Relaxed structures: C2/m TaTe2(20-1) on Pm-3m HoMg(100)

2 cells of TaTe2(20-1) on 5 of HoMg(100), with [010] along [010]; the film is strained by +2.5% and −2.8% in the plane and −0.1% along its normal. The learned potential PET-MAD placed the film on the substrate, for up to three pairs of terminations. DFT then relaxed up to 6 Å on each side of the interface, with the rest of the substrate held and the rest of the film rigid, and the same atoms of each slab alone.

The interface (20 Ho, 20 Mg, 12 Ta and 24 Te atoms), relaxed in r2SCAN+rVV10:
76
Lattice="3.7637 0 0 0 18.8183 0 0 0 40.32" pbc="T T F"
Mg 1.882 1.882 6.905
Mg 1.882 5.645 6.905
Mg 1.882 9.409 6.905
Mg 1.882 13.172 6.905
Mg 1.882 16.936 6.905
Ho 3.762 0 8.879
Ho 3.762 3.763 8.879
Ho 3.762 7.527 8.879
Ho 3.762 11.291 8.879
Ho 3.762 15.054 8.879
Mg 1.883 1.881 10.806
Mg 1.883 5.645 10.806
Mg 1.883 9.409 10.806
Mg 1.883 13.172 10.806
Mg 1.883 16.936 10.806
Ho 0 0 12.698
Ho 0 3.764 12.698
Ho 0 7.527 12.698
Ho 0 11.291 12.698
Ho 0 15.055 12.698
Mg 1.882 1.882 14.58
Mg 1.882 5.646 14.58
Mg 1.882 9.409 14.58
Mg 1.882 13.173 14.58
Mg 1.882 16.936 14.58
Ho 3.763 11.324 16.267
Ho 0 3.754 16.428
Ho 0.001 0.014 16.526
Ho 0 7.596 16.519
Ho 0.001 14.967 16.488
Mg 1.88 9.666 18.224
Mg 1.882 5.686 18.255
Mg 1.883 16.85 18.299
Mg 1.883 1.987 18.391
Mg 1.883 12.888 18.36
Ho 0.002 14.752 20.072
Ho 0.001 18.802 20.198
Ho 0.003 4.051 20.26
Ho 1.891 7.826 20.646
Ho 0.004 11.165 20.604
Te 1.884 16.582 21.6
Te 0.007 6.327 22.369
Te 1.887 3.255 22.511
Te 1.887 9.96 22.781
Te 0.004 13.52 22.805
Te 0.004 0.226 23.169
Ta 0.004 16.267 24.037
Ta 1.888 6.986 24.325
Ta 0.006 4.359 24.415
Ta 0.005 11.297 24.536
Ta 1.886 1.682 24.666
Ta 1.886 13.635 24.845
Te 0.006 8.556 25.669
Te 1.886 17.738 25.68
Te 1.887 5.28 26.335
Te 0.005 14.888 26.44
Te 0.004 2.257 26.541
Te 1.887 11.532 26.568
Te 1.883 9.163 29.322
Te 0.001 18.572 29.322
Te 0.007 6.18 29.388
Te 1.889 15.589 29.388
Te 1.887 2.929 29.853
Te 0.005 12.339 29.853
Ta 1.884 0.381 31.223
Ta 0.002 9.79 31.223
Ta 1.887 7.086 31.293
Ta 0.005 16.495 31.293
Ta 0.004 4.397 31.378
Ta 1.885 13.806 31.378
Te 0.005 1.844 32.784
Te 1.886 11.253 32.784
Te 0.008 8.016 33.21
Te 1.89 17.425 33.21
Te 1.888 5.012 33.283
Te 0.006 14.421 33.283

The strained slab of C2/m TaTe2(20-1) alone (12 Ta and 24 Te atoms), relaxed in r2SCAN+rVV10:
36
Lattice="3.7637 0 0 0 18.8183 0 0 0 24" pbc="T T F"
Te 0.002 6.392 6.64
Te 1.884 15.802 6.64
Te 1.884 3.368 6.719
Te 0.002 12.777 6.719
Te 0.002 0.152 7.091
Te 1.884 9.561 7.09
Ta 0.002 4.325 8.627
Ta 1.884 7.043 8.553
Ta 1.884 13.734 8.627
Ta 0.003 16.452 8.554
Ta 1.884 1.547 8.685
Ta 0.002 10.956 8.684
Te 0.002 8.449 10.101
Te 1.884 17.858 10.101
Te 1.884 5.229 10.517
Te 0.003 14.638 10.517
Te 0.002 2.234 10.565
Te 1.884 11.643 10.565
Te 1.888 9.289 13.387
Te 0.006 18.698 13.387
Te 0.012 6.306 13.453
Te 1.894 15.715 13.453
Te 1.892 3.056 13.918
Te 0.01 12.465 13.918
Ta 1.889 0.507 15.288
Ta 0.007 9.916 15.288
Ta 0.009 4.523 15.443
Ta 1.891 7.213 15.358
Ta 1.89 13.933 15.443
Ta 0.01 16.622 15.358
Te 0.01 1.97 16.849
Te 1.891 11.379 16.849
Te 1.893 5.138 17.348
Te 0.013 8.142 17.275
Te 0.011 14.547 17.348
Te 1.895 17.551 17.275

The interface (20 Ho, 20 Mg, 12 Ta and 24 Te atoms), relaxed in r2SCAN+rVV10:
76
Lattice="3.7637 0 0 0 18.8183 0 0 0 40.32" pbc="T T F"
Ho 3.761 0.002 7.08
Ho 3.761 3.766 7.08
Ho 3.761 7.53 7.08
Ho 3.761 11.293 7.08
Ho 3.761 15.057 7.08
Mg 1.881 1.885 8.935
Mg 1.881 5.649 8.935
Mg 1.881 9.413 8.935
Mg 1.881 13.176 8.935
Mg 1.881 16.94 8.935
Ho 3.758 0.002 10.852
Ho 3.758 3.766 10.852
Ho 3.758 7.529 10.852
Ho 3.758 11.293 10.852
Ho 3.758 15.057 10.852
Mg 1.882 1.882 12.771
Mg 1.882 5.646 12.771
Mg 1.882 9.409 12.771
Mg 1.882 13.173 12.771
Mg 1.882 16.936 12.771
Ho 0 0 14.653
Ho 0 3.764 14.653
Ho 0 7.527 14.653
Ho 0 11.291 14.653
Ho 0 15.055 14.653
Mg 1.882 13.13 16.396
Mg 1.882 16.966 16.37
Mg 1.882 5.508 16.475
Mg 1.882 1.923 16.643
Mg 1.882 9.562 16.654
Ho 3.763 15.08 18.107
Ho 0 7.382 18.245
Ho 3.763 18.629 18.348
Ho 0 3.859 18.622
Ho 3.763 11.678 18.596
Mg 1.881 9.395 19.897
Mg 1.881 1.434 20.253
Mg 1.881 16.834 20.272
Mg 1.881 13.748 20.52
Mg 1.881 6.3 20.772
Te 3.762 0.02 22.079
Te 3.762 12.244 22.191
Te 1.879 3.313 22.252
Te 1.879 9.339 22.656
Te 1.879 15.601 22.845
Te 3.761 6.206 23.138
Ta 1.88 1.029 24.119
Ta 1.879 12.999 24.147
Ta 3.761 3.562 24.272
Ta 3.761 17.178 24.253
Ta 3.762 10.46 24.44
Ta 1.879 7.682 24.693
Te 3.761 14.556 25.623
Te 1.879 5.017 25.863
Te 1.879 17.694 26.148
Te 3.761 1.748 26.169
Te 1.879 11.418 26.296
Te 3.761 8.38 26.521
Te 3.758 5.902 29.129
Te 1.876 15.311 29.129
Te 1.882 2.918 29.195
Te 0 12.327 29.195
Te 1.88 9.077 29.66
Te 3.762 18.486 29.66
Ta 1.876 6.529 31.03
Ta 3.758 15.938 31.03
Ta 3.761 3.825 31.1
Ta 1.879 13.234 31.1
Ta 1.878 1.136 31.185
Ta 3.76 10.545 31.185
Te 3.761 7.992 32.591
Te 1.879 17.401 32.591
Te 1.883 4.754 33.017
Te 0.001 14.163 33.017
Te 3.763 1.75 33.09
Te 1.881 11.159 33.09
